Relaxed structures from a DFT study of Si on Te's site in free-standing monolayer 2H-MoTe2

They can include metastable forms and reference structures, such as a clean host or a free molecule. Learned potentials proposed many of the starting structures, and made any amorphous part.

A slab (Mo36SiTe71, charge -2), relaxed in HSE06:
108
Lattice="21.0747 0 0 -10.5374 18.2512 0 0 0 20" pbc="T T F"
Te 0.001 2.029 8.113
Te 3.517 2.017 8.257
Te 7.026 2.021 8.3
Te 10.537 2.024 8.311
Te 14.049 2.02 8.3
Te 17.558 2.017 8.255
Te -1.748 5.08 8.257
Te 1.75 5.081 8.257
Te 5.265 5.068 8.288
Te 8.779 5.065 8.315
Te 12.295 5.065 8.314
Te 15.81 5.068 8.287
Te -3.506 8.117 8.301
Te 0 8.126 8.282
Te 3.507 8.117 8.302
Te 7.02 8.113 8.314
Te 10.537 8.112 8.316
Te 14.055 8.113 8.314
Te -5.265 11.156 8.311
Te -1.754 11.159 8.31
Te 1.754 11.159 8.31
Te 5.265 11.155 8.312
Te 8.777 11.157 8.314
Te 12.297 11.157 8.314
Te -7.017 14.197 8.3
Te -3.506 14.194 8.309
Te 0 14.196 8.31
Te 3.506 14.194 8.31
Te 7.017 14.197 8.3
Te 10.537 14.198 8.286
Te -8.769 17.237 8.255
Te -5.257 17.231 8.281
Te -1.753 17.233 8.31
Te 1.752 17.233 8.309
Te 5.257 17.231 8.28
Te 8.769 17.238 8.256
Mo 0.002 0.09 9.983
Mo -1.678 2.997 9.985
Mo 1.678 2.999 9.985
Mo 0.001 6.095 10.049
Mo -7.016 18.244 10.048
Mo 7.015 18.247 10.047
Mo 5.261 3.043 10.066
Mo 8.779 3.032 10.094
Mo 12.296 3.033 10.094
Mo 15.814 3.043 10.065
Mo -3.51 6.078 10.066
Mo 3.511 6.077 10.066
Mo 7.015 6.079 10.09
Mo 10.538 6.082 10.098
Mo 14.06 6.078 10.089
Mo -5.26 9.129 10.095
Mo -1.747 9.128 10.086
Mo 1.747 9.128 10.086
Mo 5.261 9.128 10.095
Mo 8.78 9.126 10.099
Mo 12.295 9.126 10.098
Mo -7.018 12.173 10.094
Mo -3.51 12.169 10.097
Mo 0 12.173 10.098
Mo 3.51 12.169 10.098
Mo 7.018 12.173 10.095
Mo 10.538 12.179 10.089
Mo -5.262 15.217 10.085
Mo -1.752 15.207 10.098
Mo 1.752 15.207 10.098
Mo 5.262 15.217 10.085
Mo 8.786 15.214 10.064
Mo 12.288 15.213 10.064
Mo -3.517 18.243 10.085
Mo 0 18.249 10.097
Mo 3.516 18.242 10.085
Si 0 2.029 11.61
Te 3.421 2.035 11.815
Te 17.652 2.036 11.816
Te -1.718 4.988 11.816
Te 1.719 4.988 11.817
Te -8.834 17.31 11.814
Te 8.834 17.312 11.813
Te 6.994 2.025 11.867
Te 10.538 2.026 11.882
Te 14.081 2.025 11.865
Te 5.24 5.053 11.862
Te 8.771 5.064 11.876
Te 12.304 5.064 11.876
Te 15.835 5.053 11.861
Te -3.495 8.087 11.867
Te 0 8.084 11.866
Te 3.495 8.087 11.867
Te 7.015 8.106 11.877
Te 10.538 8.111 11.883
Te 14.06 8.105 11.876
Te -1.754 11.147 11.879
Te 1.754 11.147 11.88
Te -5.267 11.155 11.882
Te 5.267 11.155 11.882
Te 8.782 11.166 11.876
Te 12.293 11.165 11.876
Te -7.037 14.223 11.866
Te -3.518 14.201 11.879
Te 0 14.196 11.887
Te 3.518 14.201 11.879
Te 7.037 14.224 11.866
Te 10.537 14.228 11.861
Te -1.764 17.24 11.878
Te 1.764 17.239 11.879
Te -5.294 17.251 11.864
Te 5.294 17.252 11.864

A slab (Mo36SiTe71, charge +1, net moment 1 μB), relaxed in HSE06:
108
Lattice="21.0747 0 0 -10.5374 18.2512 0 0 0 20" pbc="T T F"
Te 17.504 2.021 8.149
Te -1.78 5.124 8.148
Te 3.578 2.02 8.152
Te 7.053 2.026 8.238
Te 1.783 5.128 8.162
Te 3.529 8.137 8.237
Te -1.754 11.159 8.25
Te -7.009 14.173 8.239
Te 7.011 14.17 8.238
Te -8.741 17.186 8.151
Te 1.753 17.234 8.25
Te 8.745 17.187 8.163
Te 0.002 2.027 8.292
Te 10.536 2.028 8.271
Te 14.032 2.032 8.257
Te 5.269 5.07 8.284
Te 8.787 5.075 8.263
Te 12.285 5.077 8.262
Te 15.796 5.077 8.254
Te -3.524 8.126 8.257
Te 0.008 8.117 8.267
Te 7.029 8.115 8.261
Te 10.531 8.116 8.274
Te 14.04 8.117 8.262
Te 8.78 11.149 8.261
Te 12.293 11.147 8.263
Te -5.269 11.156 8.271
Te 1.758 11.16 8.255
Te 5.27 11.154 8.276
Te -3.503 14.189 8.254
Te 0.002 14.195 8.271
Te 3.509 14.191 8.255
Te 10.538 14.196 8.284
Te -5.265 17.236 8.278
Te -1.745 17.235 8.254
Te 5.268 17.227 8.267
Mo 1.919 3.127 9.947
Mo 19.149 3.14 9.944
Mo 10.546 18.067 9.948
Mo 3.443 0.041 9.998
Mo 7.052 0.019 10.04
Mo 14.037 0.003 10.04
Mo 17.612 0.044 10.001
Mo 5.272 2.984 10.024
Mo 15.836 3.028 10.023
Mo -0.013 6.017 10
Mo -3.485 6.067 10.023
Mo 3.467 6.12 10.026
Mo 14.048 6.085 10.05
Mo -1.765 9.136 10.04
Mo 1.786 9.13 10.041
Mo -8.73 15.237 10.025
Mo -5.271 15.178 10.04
Mo -1.763 15.214 10.05
Mo 5.28 15.182 10.041
Mo 8.728 15.231 10.026
Mo 8.774 3.047 10.053
Mo 12.292 3.053 10.053
Mo 7.041 6.094 10.051
Mo 10.54 6.086 10.059
Mo 5.27 9.115 10.055
Mo 8.772 9.132 10.06
Mo 12.294 9.124 10.059
Mo 15.797 9.123 10.053
Mo 10.537 12.15 10.051
Mo -3.499 12.166 10.051
Mo -0.001 12.156 10.05
Mo 3.502 12.174 10.053
Mo 7.035 12.173 10.055
Mo 14.043 12.173 10.053
Mo 1.767 15.217 10.05
Mo 0.009 18.242 10.051
Si -0.006 2.032 10.932
Te 3.487 2.027 11.823
Te 7.023 2.025 11.844
Te 10.536 2.026 11.836
Te 14.064 2.031 11.825
Te 17.596 2.029 11.826
Te -1.74 5.041 11.826
Te 1.743 5.046 11.815
Te 5.247 5.057 11.788
Te 8.779 5.071 11.848
Te 12.294 5.073 11.849
Te 15.82 5.063 11.813
Te -3.507 8.099 11.825
Te 0.007 8.078 11.787
Te 3.512 8.111 11.848
Te 10.532 8.116 11.846
Te 14.048 8.111 11.849
Te -1.752 11.148 11.846
Te 1.756 11.148 11.842
Te -5.267 11.157 11.836
Te 5.268 11.155 11.834
Te 12.292 11.156 11.848
Te -7.023 14.2 11.844
Te -3.512 14.196 11.841
Te 0.002 14.195 11.83
Te 3.517 14.199 11.842
Te 7.026 14.197 11.848
Te 10.539 14.221 11.788
Te -1.756 17.239 11.841
Te 1.764 17.238 11.846
Te 5.301 17.248 11.788
Te -8.792 17.261 11.824
Te -5.3 17.256 11.775
Te 8.795 17.261 11.815
Te 7.022 8.109 11.851
Te 8.782 11.158 11.852

A slab (Mo36SiTe71), relaxed in HSE06:
108
Lattice="21.0747 0 0 -10.5374 18.2512 0 0 0 20" pbc="T T F"
Te 3.573 2.02 8.152
Te 7.052 2.025 8.233
Te 14.023 2.025 8.233
Te 17.501 2.021 8.152
Te -1.781 5.126 8.152
Te 1.78 5.126 8.152
Te -3.523 8.136 8.233
Te 3.523 8.136 8.233
Te -1.756 11.161 8.246
Te 1.756 11.161 8.246
Te -7.009 14.174 8.233
Te -3.506 14.192 8.246
Te 3.506 14.192 8.246
Te 7.009 14.173 8.233
Te -8.744 17.188 8.152
Te -1.75 17.233 8.246
Te 1.75 17.234 8.246
Te 8.744 17.188 8.152
Te -0.001 2.027 8.288
Te 10.537 2.028 8.28
Te 5.267 5.069 8.285
Te 8.785 5.072 8.255
Te 12.29 5.072 8.255
Te 15.807 5.069 8.285
Te 0 8.115 8.275
Te 7.029 8.113 8.255
Te 10.537 8.112 8.286
Te 14.046 8.114 8.255
Te 8.781 11.149 8.255
Te 12.294 11.149 8.255
Te -5.269 11.153 8.281
Te 5.269 11.153 8.28
Te 0 14.195 8.274
Te 10.538 14.196 8.285
Te -5.265 17.235 8.276
Te 5.266 17.235 8.275
Mo 1.913 3.132 9.943
Mo 19.161 3.133 9.943
Mo 10.537 18.069 9.943
Mo 3.447 0.038 9.994
Mo 7.054 0.02 10.036
Mo 14.021 0.02 10.036
Mo 17.628 0.038 9.994
Mo 5.274 2.978 10.02
Mo 15.8 2.979 10.02
Mo 8.764 3.051 10.049
Mo 12.311 3.052 10.049
Mo 0 6.008 9.994
Mo -3.461 6.12 10.02
Mo 3.46 6.12 10.02
Mo 7.046 6.096 10.047
Mo 14.028 6.096 10.047
Mo -1.787 9.141 10.036
Mo 1.788 9.141 10.035
Mo 5.268 9.105 10.049
Mo 15.806 9.106 10.049
Mo 0 12.149 10.045
Mo 10.537 12.143 10.047
Mo -3.492 12.179 10.047
Mo 3.493 12.179 10.047
Mo 7.042 12.178 10.049
Mo 14.033 12.178 10.049
Mo -8.724 15.236 10.02
Mo -5.271 15.174 10.036
Mo -1.772 15.219 10.045
Mo 1.773 15.219 10.045
Mo 5.271 15.174 10.035
Mo 8.724 15.236 10.02
Mo 0 18.228 10.047
Mo 10.537 6.064 10.055
Mo 8.764 9.135 10.055
Mo 12.311 9.135 10.055
Si 0 2.028 10.929
Te 3.483 2.028 11.815
Te 7.02 2.024 11.841
Te 10.537 2.026 11.818
Te 14.054 2.024 11.841
Te 17.591 2.028 11.815
Te -1.742 5.045 11.815
Te 1.741 5.044 11.815
Te 5.245 5.056 11.776
Te 8.776 5.068 11.847
Te 12.298 5.068 11.848
Te 15.829 5.057 11.777
Te -3.507 8.11 11.841
Te 0 8.076 11.768
Te 3.507 8.11 11.841
Te 7.021 8.108 11.847
Te 10.537 8.111 11.826
Te 14.053 8.108 11.848
Te -1.753 11.15 11.84
Te 1.754 11.149 11.84
Te -5.267 11.155 11.819
Te 5.267 11.154 11.818
Te 8.782 11.158 11.848
Te 12.292 11.158 11.848
Te -7.023 14.201 11.842
Te -3.514 14.2 11.84
Te 0 14.195 11.816
Te 3.515 14.199 11.84
Te 7.024 14.201 11.841
Te 10.538 14.222 11.776
Te -1.761 17.237 11.84
Te 1.761 17.237 11.84
Te -8.796 17.262 11.815
Te -5.299 17.255 11.768
Te 5.299 17.255 11.768
Te 8.795 17.262 11.815

A slab (Mo36SiTe71, charge -1, net moment 1 μB), relaxed in HSE06:
108
Lattice="21.0747 0 0 -10.5374 18.2512 0 0 0 20" pbc="T T F"
Te 0 2.028 8.156
Te 3.54 2.013 8.196
Te 17.534 2.013 8.195
Te -1.758 5.101 8.196
Te 1.758 5.101 8.196
Te 0 8.13 8.246
Te -8.755 17.22 8.195
Te -5.253 17.228 8.246
Te 5.253 17.228 8.246
Te 8.754 17.22 8.196
Te 7.034 2.024 8.256
Te 10.537 2.027 8.272
Te 14.041 2.024 8.256
Te 5.266 5.068 8.257
Te 8.781 5.069 8.271
Te 12.293 5.069 8.271
Te 15.808 5.068 8.257
Te -3.514 8.121 8.256
Te 3.514 8.121 8.256
Te 7.024 8.113 8.271
Te 10.537 8.112 8.278
Te 14.051 8.113 8.271
Te -5.268 11.154 8.272
Te -1.756 11.16 8.264
Te 1.756 11.16 8.264
Te 5.267 11.154 8.272
Te 8.78 11.154 8.271
Te 12.295 11.154 8.271
Te -7.017 14.19 8.256
Te -3.506 14.192 8.264
Te 0 14.195 8.269
Te 3.506 14.192 8.264
Te 7.017 14.19 8.256
Te 10.537 14.198 8.257
Te -1.75 17.234 8.264
Te 1.75 17.234 8.264
Mo 1.76 3.044 9.944
Mo 19.314 3.044 9.943
Mo 10.537 18.246 9.943
Mo 3.511 0.001 10.004
Mo 17.563 0.001 10.004
Mo 5.26 3.026 10.025
Mo 15.815 3.026 10.025
Mo -3.495 6.084 10.025
Mo 0 6.083 10.004
Mo 3.494 6.083 10.025
Mo -1.757 9.13 10.043
Mo 1.757 9.13 10.043
Mo -8.772 15.225 10.025
Mo -5.265 15.207 10.043
Mo 5.265 15.207 10.043
Mo 8.772 15.225 10.025
Mo -3.508 18.249 10.043
Mo 3.508 18.249 10.043
Mo 8.777 3.039 10.055
Mo 12.297 3.039 10.055
Mo 7.021 6.082 10.051
Mo 10.537 6.08 10.06
Mo 14.053 6.082 10.051
Mo -5.264 9.123 10.055
Mo 5.264 9.123 10.055
Mo 8.778 9.127 10.06
Mo 12.296 9.127 10.06
Mo -7.025 12.172 10.055
Mo -3.509 12.17 10.055
Mo 0 12.168 10.054
Mo 3.508 12.17 10.055
Mo 7.025 12.172 10.055
Mo 10.537 12.172 10.051
Mo -1.756 15.209 10.054
Mo 1.756 15.209 10.054
Mo 0 18.247 10.055
Si 0 2.028 11.341
Te 3.448 2.026 11.787
Te 7.002 2.026 11.829
Te 10.537 2.026 11.839
Te 14.072 2.026 11.829
Te 17.626 2.026 11.787
Te -1.723 5.015 11.787
Te 1.723 5.015 11.787
Te 5.242 5.055 11.813
Te 8.773 5.066 11.841
Te 12.302 5.066 11.841
Te 15.832 5.055 11.813
Te -3.499 8.093 11.829
Te 0 8.089 11.813
Te 3.499 8.093 11.829
Te 7.018 8.106 11.842
Te 10.537 8.112 11.844
Te 14.057 8.106 11.841
Te -1.755 11.148 11.839
Te 1.755 11.148 11.839
Te -5.267 11.154 11.839
Te 5.267 11.154 11.839
Te 8.782 11.163 11.841
Te 12.293 11.163 11.841
Te -7.034 14.216 11.829
Te -3.516 14.2 11.839
Te 0 14.195 11.84
Te 3.516 14.2 11.839
Te 7.034 14.216 11.829
Te 10.537 14.226 11.813
Te -5.288 17.248 11.813
Te -1.762 17.239 11.839
Te 1.762 17.239 11.839
Te 5.288 17.248 11.813
Te -8.812 17.294 11.787
Te 8.812 17.294 11.787

A slab (Mo36SiTe71, charge -1, net moment 1 μB), relaxed in HSE06:
108
Lattice="21.0747 0 0 -10.5374 18.2512 0 0 0 20" pbc="T T F"
Te -1.788 5.189 8.136
Te -8.693 17.15 8.136
Te 3.555 2.009 8.179
Te 17.505 2.015 8.207
Te 1.761 5.114 8.18
Te -3.524 8.167 8.245
Te -6.982 14.156 8.244
Te 5.229 17.213 8.25
Te 8.742 17.193 8.206
Te -0.047 2.001 8.324
Te 7.046 2.022 8.256
Te 10.535 2.028 8.298
Te 14.032 2.027 8.266
Te 5.255 5.061 8.306
Te 8.78 5.069 8.278
Te 12.292 5.07 8.28
Te 15.816 5.087 8.296
Te 0.003 8.131 8.292
Te 3.518 8.131 8.256
Te 7.024 8.109 8.278
Te 10.535 8.109 8.302
Te 14.047 8.117 8.275
Te 5.268 11.15 8.297
Te 12.298 11.147 8.275
Te -5.257 11.159 8.289
Te -1.747 11.172 8.263
Te 1.759 11.165 8.266
Te 8.781 11.15 8.279
Te -3.491 14.192 8.263
Te 0.005 14.198 8.289
Te 3.506 14.188 8.273
Te 7.015 14.179 8.266
Te 10.558 14.193 8.294
Te -5.25 17.229 8.291
Te -1.744 17.233 8.266
Te 1.748 17.235 8.273
Mo 3.462 0.013 10.011
Mo 5.264 2.972 10.039
Mo 15.797 3.017 10.041
Mo 1.88 3.111 9.958
Mo 19.153 3.256 9.964
Mo -0.014 6.033 10.011
Mo 3.45 6.113 10.039
Mo -3.467 6.164 10.034
Mo -8.689 15.207 10.033
Mo 8.757 15.212 10.04
Mo 10.64 18.001 9.963
Mo 6.983 18.225 10.013
Mo 7.061 0.014 10.055
Mo 8.762 3.047 10.07
Mo 12.301 3.046 10.07
Mo 7.037 6.089 10.066
Mo 10.535 6.067 10.074
Mo 14.038 6.1 10.064
Mo -5.267 9.126 10.065
Mo 1.787 9.148 10.056
Mo 5.264 9.105 10.069
Mo 8.766 9.13 10.073
Mo 12.307 9.132 10.071
Mo -1.784 9.159 10.052
Mo 10.546 12.147 10.063
Mo -7.023 12.168 10.064
Mo -3.486 12.182 10.064
Mo 0.005 12.159 10.065
Mo 3.497 12.172 10.068
Mo 7.033 12.17 10.069
Mo -5.254 15.167 10.052
Mo -1.761 15.217 10.065
Mo 1.766 15.214 10.066
Mo 5.26 15.196 10.056
Mo -0.003 18.235 10.069
Mo 3.497 18.249 10.056
Si -0.077 1.984 10.914
Te 3.459 2.013 11.823
Te 10.535 2.027 11.843
Te 14.065 2.026 11.849
Te 17.6 2.016 11.801
Te 1.717 5.029 11.822
Te 5.232 5.047 11.794
Te 15.839 5.077 11.8
Te 0 8.091 11.788
Te 10.537 8.111 11.846
Te -5.257 11.16 11.841
Te 5.267 11.15 11.843
Te 0.004 14.197 11.843
Te 7.032 14.208 11.848
Te 10.561 14.218 11.799
Te -5.287 17.246 11.787
Te 5.268 17.235 11.833
Te 8.79 17.273 11.8
Te 7.013 2.021 11.858
Te -1.758 5.108 11.86
Te 8.772 5.067 11.864
Te 12.302 5.069 11.86
Te -3.509 8.139 11.859
Te 3.501 8.103 11.858
Te 7.018 8.104 11.863
Te 14.055 8.113 11.86
Te -1.748 11.159 11.859
Te 1.756 11.153 11.861
Te 8.785 11.16 11.859
Te 12.298 11.157 11.859
Te -6.999 14.184 11.859
Te -3.503 14.199 11.859
Te 3.516 14.196 11.856
Te -8.749 17.215 11.858
Te -1.757 17.236 11.861
Te 1.759 17.238 11.856

A slab (Mo36SiTe71, charge -2), relaxed in HSE06:
108
Lattice="21.0747 0 0 -10.5374 18.2512 0 0 0 20" pbc="T T F"
Te 0.002 2.028 8.11
Te 3.521 2.017 8.253
Te 7.028 2.02 8.302
Te 10.537 2.023 8.313
Te 14.047 2.02 8.299
Te 17.557 2.017 8.251
Te -1.749 5.082 8.251
Te 1.751 5.082 8.254
Te 5.266 5.068 8.289
Te 8.78 5.065 8.316
Te 12.295 5.065 8.315
Te 15.81 5.069 8.285
Te -3.507 8.119 8.3
Te 0.001 8.128 8.282
Te 3.507 8.119 8.303
Te 7.02 8.113 8.317
Te 10.537 8.111 8.319
Te 14.054 8.113 8.315
Te -5.265 11.156 8.314
Te -1.754 11.161 8.312
Te 1.753 11.161 8.313
Te 5.264 11.155 8.315
Te 8.777 11.155 8.317
Te 12.296 11.156 8.316
Te -7.017 14.196 8.302
Te -3.506 14.195 8.312
Te -0.001 14.196 8.314
Te 3.505 14.194 8.312
Te 7.016 14.195 8.301
Te 10.537 14.197 8.288
Te -8.768 17.235 8.253
Te -5.256 17.23 8.283
Te -1.752 17.233 8.312
Te 1.751 17.232 8.311
Te 5.256 17.229 8.281
Te 8.769 17.235 8.252
Mo 0 0.088 9.978
Mo -1.678 2.998 9.977
Mo 1.681 2.998 9.979
Mo 0 6.094 10.045
Mo -7.017 18.246 10.047
Mo 7.017 18.246 10.044
Mo 5.261 3.042 10.065
Mo 8.779 3.034 10.097
Mo 12.297 3.033 10.095
Mo 15.814 3.042 10.061
Mo -3.508 6.077 10.062
Mo 3.509 6.078 10.065
Mo 7.016 6.078 10.092
Mo 10.538 6.081 10.101
Mo 14.06 6.078 10.089
Mo -5.26 9.128 10.095
Mo -1.748 9.129 10.086
Mo 1.747 9.129 10.087
Mo 5.26 9.128 10.098
Mo 8.779 9.126 10.102
Mo 12.296 9.126 10.101
Mo -7.02 12.173 10.096
Mo -3.51 12.17 10.1
Mo -0.001 12.173 10.101
Mo 3.509 12.17 10.101
Mo 7.018 12.173 10.097
Mo 10.537 12.177 10.091
Mo -8.786 15.214 10.064
Mo -5.263 15.216 10.087
Mo -1.753 15.208 10.101
Mo 1.752 15.208 10.101
Mo 5.262 15.216 10.086
Mo 8.784 15.215 10.064
Mo -3.515 18.243 10.087
Mo 0 18.248 10.1
Mo 3.515 18.242 10.085
Si 0.001 2.028 11.605
Te 3.42 2.035 11.813
Te 17.655 2.036 11.81
Te -1.717 4.986 11.811
Te 1.716 4.986 11.813
Te -8.835 17.312 11.812
Te 8.833 17.313 11.811
Te 6.994 2.025 11.868
Te 10.539 2.026 11.883
Te 14.083 2.025 11.865
Te 5.238 5.052 11.862
Te 8.771 5.064 11.879
Te 12.306 5.064 11.877
Te 15.838 5.052 11.858
Te -3.494 8.085 11.866
Te -0.001 8.082 11.863
Te 3.493 8.086 11.868
Te 7.015 8.105 11.88
Te 10.538 8.111 11.886
Te 14.061 8.104 11.878
Te -1.755 11.146 11.882
Te 1.753 11.146 11.882
Te -5.267 11.154 11.883
Te 5.266 11.155 11.885
Te 8.781 11.165 11.88
Te 12.293 11.164 11.879
Te -7.039 14.223 11.867
Te -3.519 14.201 11.882
Te -0.001 14.197 11.89
Te 3.518 14.202 11.882
Te 7.038 14.224 11.867
Te 10.536 14.229 11.86
Te -1.764 17.24 11.882
Te 1.765 17.241 11.881
Te -5.296 17.252 11.864
Te 5.295 17.253 11.862

A slab (Mo36SiTe71, charge +1, net moment 1 μB), relaxed in rev-vdW-DF2:
108
Lattice="21.2289 0 0 -10.6145 18.3848 0 0 0 20" pbc="T T F"
Te 3.598 2.034 8.133
Te 17.633 2.033 8.133
Te -1.791 5.161 8.133
Te 1.791 5.161 8.134
Te -8.808 17.316 8.133
Te 8.809 17.317 8.135
Te 7.101 2.042 8.215
Te 10.615 2.043 8.244
Te 14.13 2.043 8.216
Te 8.85 5.11 8.236
Te 12.378 5.109 8.235
Te 15.919 5.108 8.248
Te -3.55 8.191 8.215
Te 0 8.176 8.242
Te 3.551 8.192 8.216
Te 7.08 8.174 8.236
Te 10.613 8.172 8.247
Te 14.148 8.175 8.235
Te -5.307 11.235 8.244
Te -1.768 11.241 8.227
Te 1.77 11.241 8.227
Te 5.307 11.235 8.244
Te 8.845 11.23 8.236
Te 12.384 11.23 8.236
Te -7.064 14.278 8.216
Te -3.531 14.294 8.227
Te 0.001 14.299 8.239
Te 3.533 14.295 8.227
Te 7.064 14.277 8.216
Te 10.614 14.299 8.25
Te -5.302 17.361 8.243
Te -1.761 17.36 8.227
Te 1.764 17.36 8.227
Te 5.302 17.359 8.241
Te 0 2.042 8.267
Te 5.307 5.107 8.25
Mo 1.924 3.152 9.947
Mo 19.305 3.154 9.947
Mo 10.617 18.205 9.948
Mo 3.482 0.032 9.998
Mo 7.097 0.015 10.036
Mo 14.136 0.016 10.036
Mo 17.742 0.03 9.999
Mo 5.308 3.016 10.022
Mo 15.924 3.018 10.021
Mo 8.841 3.068 10.049
Mo 12.39 3.068 10.049
Mo -0.001 6.066 9.998
Mo 7.087 6.134 10.047
Mo 14.139 6.136 10.046
Mo -3.497 6.15 10.021
Mo 3.495 6.152 10.022
Mo -1.792 9.199 10.036
Mo 1.791 9.2 10.036
Mo 5.308 9.187 10.05
Mo 15.922 9.186 10.049
Mo 10.615 12.244 10.047
Mo -3.53 12.259 10.047
Mo 0.001 12.251 10.045
Mo 3.531 12.261 10.047
Mo 7.081 12.258 10.05
Mo 14.147 12.259 10.05
Mo -8.804 15.344 10.022
Mo -5.31 15.296 10.036
Mo -1.773 15.323 10.045
Mo 1.775 15.323 10.045
Mo 5.311 15.298 10.037
Mo 8.803 15.345 10.022
Mo 0.002 18.377 10.047
Mo 10.615 6.126 10.055
Mo 8.842 9.195 10.055
Mo 12.386 9.193 10.055
Si -0.001 2.043 10.96
Te 3.51 2.04 11.84
Te 17.719 2.04 11.841
Te -1.753 5.083 11.841
Te 1.753 5.082 11.84
Te 5.286 5.094 11.813
Te 15.941 5.096 11.813
Te 0 8.139 11.805
Te 10.614 14.323 11.814
Te -8.857 17.388 11.841
Te -5.334 17.379 11.803
Te 5.333 17.378 11.806
Te 8.858 17.389 11.84
Te 7.072 2.041 11.86
Te 10.615 2.041 11.855
Te 14.16 2.042 11.859
Te 8.842 5.106 11.867
Te 12.386 5.106 11.867
Te -3.534 8.165 11.86
Te 3.535 8.167 11.86
Te 7.074 8.168 11.867
Te 10.613 8.172 11.864
Te 14.155 8.169 11.867
Te -5.305 11.236 11.855
Te -1.766 11.23 11.859
Te 1.768 11.23 11.86
Te 5.305 11.236 11.856
Te 8.846 11.239 11.867
Te 12.383 11.238 11.867
Te -7.077 14.305 11.86
Te -3.539 14.302 11.86
Te 0 14.299 11.852
Te 3.541 14.302 11.86
Te 7.078 14.304 11.86
Te -1.772 17.364 11.86
Te 1.775 17.363 11.86

A slab (Mo36SiTe71), relaxed in rev-vdW-DF2:
108
Lattice="21.2289 0 0 -10.6145 18.3848 0 0 0 20" pbc="T T F"
Te 3.596 2.034 8.134
Te 17.633 2.034 8.134
Te -1.79 5.161 8.134
Te 1.79 5.162 8.134
Te -8.809 17.318 8.134
Te 8.808 17.318 8.134
Te 7.101 2.042 8.212
Te 14.128 2.041 8.212
Te 8.849 5.109 8.233
Te 12.38 5.109 8.233
Te -3.549 8.193 8.212
Te 0 8.177 8.246
Te 3.549 8.193 8.212
Te 7.08 8.174 8.233
Te 14.149 8.174 8.233
Te -1.769 11.242 8.224
Te 1.769 11.242 8.224
Te 8.845 11.232 8.233
Te 12.384 11.232 8.233
Te -7.063 14.279 8.212
Te -3.532 14.296 8.224
Te 0 14.3 8.246
Te 3.532 14.296 8.224
Te 7.062 14.279 8.212
Te -5.302 17.361 8.246
Te -1.763 17.36 8.224
Te 1.763 17.36 8.224
Te 5.301 17.361 8.246
Te 0 2.043 8.265
Te 10.614 2.043 8.251
Te 5.307 5.107 8.255
Te 15.922 5.106 8.255
Te 10.615 8.172 8.257
Te -5.307 11.236 8.251
Te 5.307 11.236 8.251
Te 10.614 14.301 8.255
Mo 1.921 3.152 9.947
Mo 19.308 3.152 9.947
Mo 10.614 18.21 9.947
Mo 3.483 0.032 9.996
Mo 7.1 0.017 10.034
Mo 14.128 0.017 10.035
Mo 17.746 0.032 9.996
Mo 5.311 3.01 10.02
Mo 15.918 3.01 10.02
Mo 8.833 3.071 10.048
Mo 12.396 3.071 10.048
Mo 0 6.065 9.996
Mo 7.093 6.138 10.045
Mo 14.137 6.138 10.045
Mo -3.492 6.159 10.019
Mo 3.493 6.159 10.019
Mo -1.795 9.205 10.034
Mo 1.795 9.205 10.034
Mo 5.307 9.179 10.047
Mo 15.923 9.179 10.047
Mo 0 12.243 10.043
Mo 10.615 12.238 10.045
Mo -3.524 12.265 10.045
Mo 3.523 12.265 10.046
Mo 7.088 12.265 10.048
Mo 14.141 12.265 10.047
Mo -8.796 15.346 10.02
Mo -5.31 15.292 10.034
Mo -1.781 15.328 10.044
Mo 1.78 15.328 10.044
Mo 5.31 15.292 10.035
Mo 8.796 15.346 10.02
Mo 0 18.368 10.046
Mo 10.615 6.115 10.053
Mo 8.833 9.2 10.053
Mo 12.396 9.2 10.053
Si 0 2.043 10.96
Te 3.51 2.041 11.837
Te 10.614 2.041 11.845
Te 17.719 2.041 11.837
Te -1.753 5.084 11.837
Te 1.753 5.084 11.837
Te 5.286 5.095 11.804
Te 15.944 5.094 11.804
Te 0 8.141 11.797
Te -5.305 11.237 11.844
Te 5.305 11.237 11.844
Te 0 14.299 11.841
Te 10.614 14.325 11.804
Te -8.858 17.39 11.837
Te -5.334 17.379 11.797
Te 5.333 17.379 11.797
Te 8.857 17.39 11.837
Te 7.071 2.041 11.86
Te 14.158 2.04 11.86
Te 8.841 5.106 11.866
Te 12.388 5.106 11.866
Te -3.533 8.168 11.86
Te 3.533 8.168 11.86
Te 7.073 8.169 11.866
Te 10.615 8.172 11.851
Te 14.157 8.168 11.866
Te -1.767 11.231 11.859
Te 1.767 11.231 11.859
Te 8.846 11.24 11.866
Te 12.383 11.241 11.866
Te -7.077 14.306 11.86
Te -3.541 14.303 11.859
Te 3.54 14.303 11.859
Te 7.076 14.306 11.86
Te -1.774 17.364 11.859
Te 1.773 17.364 11.859
